Relaxed surfaces of Tc2Ti15Ca15O48 (P1)

Miller indices refer to the conventional cell with roughly a = 10.7 Å, b = 10.9 Å, c = 9.3 Å, alpha = 90.0°, beta = 125.1°, gamma = 90.0°. A slab's termination, or an adsorbate's site, needn't be the most stable one. Unless it was free, the lattice is the bulk crystal's, which may come from another functional.

A (010) slab (15 Ca, 48 O, 2 Tc and 15 Ti atoms, net moment 0.7 μB), relaxed in r2SCAN with the first 32 atoms held:
80
Lattice="9.3283 0 0 3.1575 8.7777 0 0 0 25.5314" pbc="T T F"
Ca 4.653 3.342 11.134
Ca 10.88 7.713 11.121
O 9.575 2.97 11.287
Ti 10.892 4.412 11.349
O 6.499 7.346 11.275
Ti 7.772 2.199 11.353
Ti 4.702 6.585 11.366
Ti 7.827 8.771 11.355
O 5.976 1.444 11.473
O 2.899 5.833 11.483
Ca 1.577 1.07 11.587
Ca 7.826 5.449 11.599
O 8.408 0.736 12.5
O 2.743 3.303 12.536
O 5.337 5.124 12.529
O 8.973 7.692 12.536
O 3.773 0.753 12.976
O 7.376 3.285 12.985
O 10.011 5.136 12.982
O 4.334 7.668 12.959
Ca 6.231 1.066 13.854
Ca 3.17 5.435 13.858
O 1.329 1.476 13.987
O 7.559 5.832 13.969
Tc 9.325 0.008 14.108
Ti 3.124 2.206 14.064
Ti 6.243 4.395 14.093
Ti 9.358 6.579 14.097
O 4.916 2.96 14.241
O 11.15 7.31 14.249
Ca 9.307 3.347 14.342
Ca 6.249 7.721 14.346
O 3.976 0.787 7.72
O 7.27 3.115 7.72
O 10.219 5.17 7.724
O 4.188 7.496 7.714
O 1.317 1.443 8.402
O 7.56 5.838 8.397
Ca 6.18 1.163 8.483
Ca 3.102 5.544 8.488
O 4.712 3.243 8.617
O 10.955 7.629 8.608
Ti 3.161 2.007 8.674
Ti 6.399 4.296 8.675
Ti 9.403 6.399 8.663
Ti 3.317 8.677 8.67
Ca 9.364 3.252 8.824
Ca 6.277 7.648 8.825
O 8.16 1.26 9.737
O 5.077 5.639 9.743
O 8.586 8.107 9.747
O 2.328 3.72 9.752
O 3.48 1.217 10.294
O 7.035 3.725 10.298
O 9.724 5.622 10.3
O 3.949 8.106 10.288
O 8.097 1.195 15.193
O 2.421 3.744 15.196
O 5.084 5.629 15.17
O 8.582 8.093 15.169
O 3.545 1.231 15.698
O 3.962 8.042 15.745
O 7.118 3.794 15.805
O 9.625 5.553 15.807
O 9.551 2.999 16.742
Ca 4.767 3.232 16.667
Ca 10.926 7.563 16.705
Ti 7.896 1.952 16.85
Ti 1.774 4.2 16.835
Ti 4.801 6.461 16.802
Ti 7.897 8.644 16.798
Tc 7.816 5.467 16.882
Ca 1.604 1.073 17.055
O 5.982 1.328 17.118
O 3.004 5.794 17.124
O 6.099 7.934 17.126
O 5.916 5.298 17.649
O 8.632 7.203 17.646
O 8.641 0.688 17.78
O 2.706 3.077 17.782

A (20-1) slab (30 Ca, 96 O, 4 Tc and 30 Ti atoms, net moment 2 μB), relaxed in r2SCAN with the first 64 atoms held:
160
Lattice="10.9171 0 0 0.0001 15.2625 0 0 0 25.3378" pbc="T T F"
O 2.836 1.909 10.911
O 8.284 1.912 10.916
O 2.832 9.544 10.915
O 8.294 9.537 10.921
Ti 8.164 0.009 11.331
Ti 2.7 3.793 11.318
Ca 0.24 5.709 11.305
Ca 5.676 5.725 11.302
Ti 2.72 7.639 11.348
Ti 8.178 7.629 11.342
Ti 8.16 11.446 11.315
Ca 0.236 13.355 11.277
Ca 5.693 13.354 11.29
Ti 2.743 15.248 11.341
Ca 5.23 1.906 11.385
Ca 10.665 1.921 11.374
Ti 8.166 3.815 11.351
Ca 5.23 9.545 11.386
Ca 10.669 9.544 11.404
Ti 2.721 11.444 11.357
O 8.098 13.353 11.738
O 2.674 5.723 11.807
O 8.086 5.721 11.754
O 2.638 13.358 11.77
O 1.155 0.32 12.413
O 1.154 3.51 12.447
O 1.149 7.941 12.445
O 1.157 11.14 12.444
O 6.609 0.303 12.454
O 6.619 3.515 12.462
O 6.612 7.931 12.463
O 6.619 11.144 12.458
O 3.876 0.306 12.898
O 9.31 0.33 12.894
O 3.914 3.444 12.875
O 9.346 3.498 12.894
O 9.339 7.949 12.904
O 3.907 8.005 12.876
O 3.88 11.145 12.897
O 9.346 11.119 12.901
O 5.322 5.725 13.619
O 10.779 5.725 13.603
O 10.797 13.326 13.583
O 5.37 13.356 13.601
Tc 0 -0.002 14.019
Ca 2.508 1.911 13.969
Ca 7.93 1.926 13.972
Ti 5.397 3.808 14.022
Ti 10.906 3.823 14.027
Ti 5.428 7.637 14.019
Ti 10.902 7.627 14.022
Ca 2.491 9.545 13.967
Ca 7.943 9.534 13.967
Ti 5.459 11.448 14.037
Ti 10.874 11.438 14.019
Ti 5.453 15.26 14.035
Tc 2.916 5.724 14.066
Ca 8.409 5.726 14.069
Ca 2.989 13.34 14.071
Ca 8.396 13.357 14.057
O 5.571 1.901 14.432
O 0.133 9.538 14.433
O 5.575 9.548 14.431
O 0.141 1.937 14.459
O 3.681 3.787 7.736
O 9.195 7.728 7.677
O 3.59 15.053 7.708
O 9.147 0.197 7.765
O 9.141 3.658 7.78
O 3.686 7.72 7.753
O 9.156 11.297 7.759
O 3.662 11.684 7.812
O 5.885 13.297 8.094
O 0.133 5.64 8.211
O 5.655 5.753 8.224
O 10.801 13.383 8.324
Ca 2.555 5.712 8.394
Ca 8.077 5.716 8.447
Ca 8.177 13.373 8.419
Ca 2.665 1.844 8.61
Tc 10.768 7.593 8.642
Ca 2.597 9.62 8.641
O 5.584 9.609 8.603
Tc 2.77 13.383 8.61
O 0.316 1.902 8.692
O 5.47 1.899 8.674
Ca 7.836 1.888 8.68
Ti 5.172 3.838 8.676
Ti 10.639 3.798 8.672
Ti 5.189 7.57 8.652
Ca 7.978 9.507 8.653
Ti 10.632 11.51 8.671
Ti 5.25 11.552 8.691
Ti 5.132 14.948 8.668
Ti 10.633 15.257 8.658
O 0.247 9.608 8.769
O 7.145 7.436 9.742
O 1.759 11.851 9.689
O 1.77 14.868 9.667
O 7.102 4.032 9.756
O 1.678 4.087 9.794
O 1.674 7.359 9.784
O 7.123 11.677 9.759
O 7.113 15.009 9.766
O 9.886 4.036 10.315
O 4.416 4.068 10.306
O 4.439 7.409 10.299
O 9.939 7.404 10.34
O 4.488 11.624 10.347
O 9.898 11.656 10.335
O 9.921 15.1 10.33
O 4.475 15.076 10.388
O 1.724 4.103 15.039
O 1.723 7.351 15.031
O 7.15 4.057 15.059
O 7.157 7.402 15.055
O 1.702 11.688 15.051
O 7.163 11.684 15.059
O 1.719 15.012 15.051
O 7.151 15.019 15.062
O 4.416 4.001 15.632
O 9.871 4.04 15.605
O 4.424 7.445 15.627
O 9.877 7.42 15.602
O 4.41 11.676 15.599
O 9.866 11.661 15.607
O 4.405 15.037 15.605
O 9.824 15.025 15.655
O 2.923 1.913 16.671
Ca 5.285 1.907 16.699
O 8.378 1.913 16.672
Ca 10.734 1.917 16.715
Ti 2.505 3.883 16.686
Ti 7.936 3.862 16.682
Ti 2.506 7.564 16.677
Ti 7.939 7.592 16.688
O 2.917 9.535 16.654
Ca 5.271 9.535 16.692
O 8.393 9.54 16.687
Ca 10.746 9.538 16.691
Ti 2.478 11.49 16.678
Ti 7.939 11.489 16.698
Ti 2.487 15.217 16.694
Ti 7.949 15.214 16.687
Ca 5.336 5.724 16.915
Ca 10.769 5.727 16.924
Ca 10.771 13.343 16.94
Ca 5.324 13.357 16.937
O 8.399 5.732 17.12
O 2.942 13.355 17.13
O 2.981 5.724 17.193
O 8.391 13.338 17.151
O 1 0.068 17.612
O 6.461 0.066 17.618
O 1.008 3.761 17.595
O 6.462 3.753 17.624
O 1.014 7.687 17.589
O 6.46 7.704 17.619
O 1 11.377 17.616
O 6.448 11.371 17.613

A (001) slab (30 Ca, 96 O, 4 Tc and 30 Ti atoms, net moment 4 μB), relaxed in r2SCAN with the first 63 atoms held:
160
Lattice="10.7297 0 0 0.0076 10.9171 0 0 0 28.7556" pbc="T T F"
O 1.147 3.907 11.305
O 1.575 1.148 11.368
O 6.972 1.154 11.359
O 6.489 3.876 11.372
O 1.561 6.611 11.379
O 6.935 6.608 11.375
O 1.122 9.338 11.36
Tc 5.365 0 11.68
Ti 2.673 2.718 11.67
Ti 8.046 2.741 11.693
Ti 0.004 5.428 11.673
Ti 5.353 5.452 11.681
Ti 2.683 8.176 11.681
Ti 8.059 8.162 11.67
Ti 10.735 10.902 11.682
O 9.146 4.351 11.945
O 4.232 1.618 12.02
O 9.646 1.622 12.019
O 3.813 4.319 11.989
O 4.244 7.042 11.988
O 9.617 7.052 11.986
O 3.78 9.769 12.003
O 9.175 9.795 11.97
Ca 2.715 0.238 13.6
Ca 8.108 0.234 13.586
O 7.616 2.636 13.583
O 2.214 2.672 13.586
Tc 10.686 2.916 13.586
Ca 5.315 2.989 13.6
O 0.404 5.321 13.584
O 5.787 5.369 13.585
Ca 2.721 5.674 13.585
Ca 8.098 5.691 13.587
O 2.271 8.084 13.589
O 7.652 8.096 13.588
Ca 5.333 8.396 13.584
Ca 10.686 8.409 13.583
O 0.424 10.779 13.585
O 5.808 10.796 13.614
O 9.636 1.619 15.141
O 4.233 1.599 15.17
O 3.816 4.322 15.18
O 9.15 4.35 15.227
O 4.247 7.048 15.179
O 9.615 7.058 15.192
O 3.811 9.785 15.198
O 9.174 9.791 15.191
Ti 2.703 2.698 15.517
Ti 8.029 2.719 15.497
Ti 10.731 5.397 15.502
Ti 5.351 5.458 15.493
Ti 2.674 8.164 15.495
Ti 8.075 8.158 15.495
Ti 5.373 10.874 15.503
Ti 10.73 10.906 15.486
O 1.574 1.153 15.799
O 6.941 1.156 15.801
O 6.49 3.879 15.796
O 1.562 6.618 15.795
O 6.93 6.618 15.797
O 1.132 9.345 15.812
O 6.49 9.345 15.822
O 1.147 3.913 15.866
O 4.2 1.572 7.57
O 9.568 1.568 7.592
O 3.861 4.297 7.601
O 9.222 4.296 7.603
O 4.208 7.026 7.602
O 9.573 7.027 7.574
O 3.852 9.755 7.598
O 9.217 9.759 7.608
Ti 2.789 2.634 7.948
Ti 10.634 5.367 7.947
Ti 8.164 8.088 7.946
Ti 5.266 10.827 7.946
Ti 8.154 2.634 7.958
Ti 5.271 5.365 7.95
Ti 2.791 8.094 7.954
Ti 10.634 10.827 7.954
O 1.485 1.301 8.125
O 6.848 1.303 8.129
O 1.21 4.033 8.121
O 6.577 4.032 8.129
O 1.489 6.762 8.126
O 6.857 6.758 8.124
O 1.203 9.489 8.132
O 6.567 9.493 8.132
Ca 0.098 2.538 9.622
Ca 5.468 2.552 9.621
Ca 2.59 5.265 9.635
Ca 7.961 5.263 9.645
Ca 0.107 7.986 9.642
Ca 5.466 7.983 9.617
Ca 2.577 10.719 9.633
Ca 7.968 10.712 9.626
O 4.904 0.127 9.745
O 10.304 0.111 9.764
O 3.124 2.813 9.757
O 8.484 2.815 9.764
O 4.947 5.548 9.763
O 10.306 5.565 9.754
O 3.118 8.277 9.764
O 8.495 8.262 9.755
O 6.501 9.311 11.321
Ca 5.391 2.486 17.348
Ca 0.037 7.939 17.347
O 4.967 0.139 17.413
O 10.299 0.132 17.38
Ca 0.072 2.487 17.367
O 3.09 2.805 17.393
O 8.477 2.823 17.397
Ca 2.634 5.222 17.367
Ca 8.029 5.248 17.352
O 4.961 5.575 17.379
O 10.333 5.58 17.399
Ca 5.412 7.959 17.365
O 3.097 8.288 17.401
O 8.451 8.288 17.404
Ca 2.674 10.679 17.359
Ca 7.992 10.653 17.369
O 1.644 1.101 19.034
O 6.98 1.089 19.049
O 1.073 3.832 19.034
O 6.464 3.834 18.966
O 6.947 6.534 19.034
O 1.595 6.566 19.046
O 1.092 9.257 19.043
O 6.449 9.274 19.033
Ti 8.076 2.782 19.3
Ti 5.342 5.49 19.299
Tc -0.001 0.009 19.362
Ti 5.386 0.058 19.399
Ti 2.667 2.81 19.391
Ti 0.005 5.538 19.353
Ti 2.723 8.238 19.364
Ti 8.035 8.223 19.388
O 3.698 4.415 19.49
O 9.134 4.345 19.588
O 4.304 7.083 19.593
O 9.641 7.078 19.598
O 3.763 9.835 19.613
O 9.62 1.635 19.675
O 4.332 1.676 19.728
O 9.104 9.792 19.672
Ca 2.6 0.332 21.046
Ca 7.972 0.352 21.05
Tc 5.534 3.032 20.987
Ca 0.05 3.07 21.024
Ca 2.611 5.707 21.021
Ca 7.924 5.67 20.999
Ca 0.133 8.424 21.028
Ca 5.439 8.461 21.021
O 2.246 2.646 21.196
O 7.65 2.68 21.214
O 5.675 5.201 21.184
O 0.349 5.36 21.214
O 2.379 8.023 21.216
O 7.649 7.965 21.212
O 5.776 10.708 21.208
O 0.388 10.745 21.295
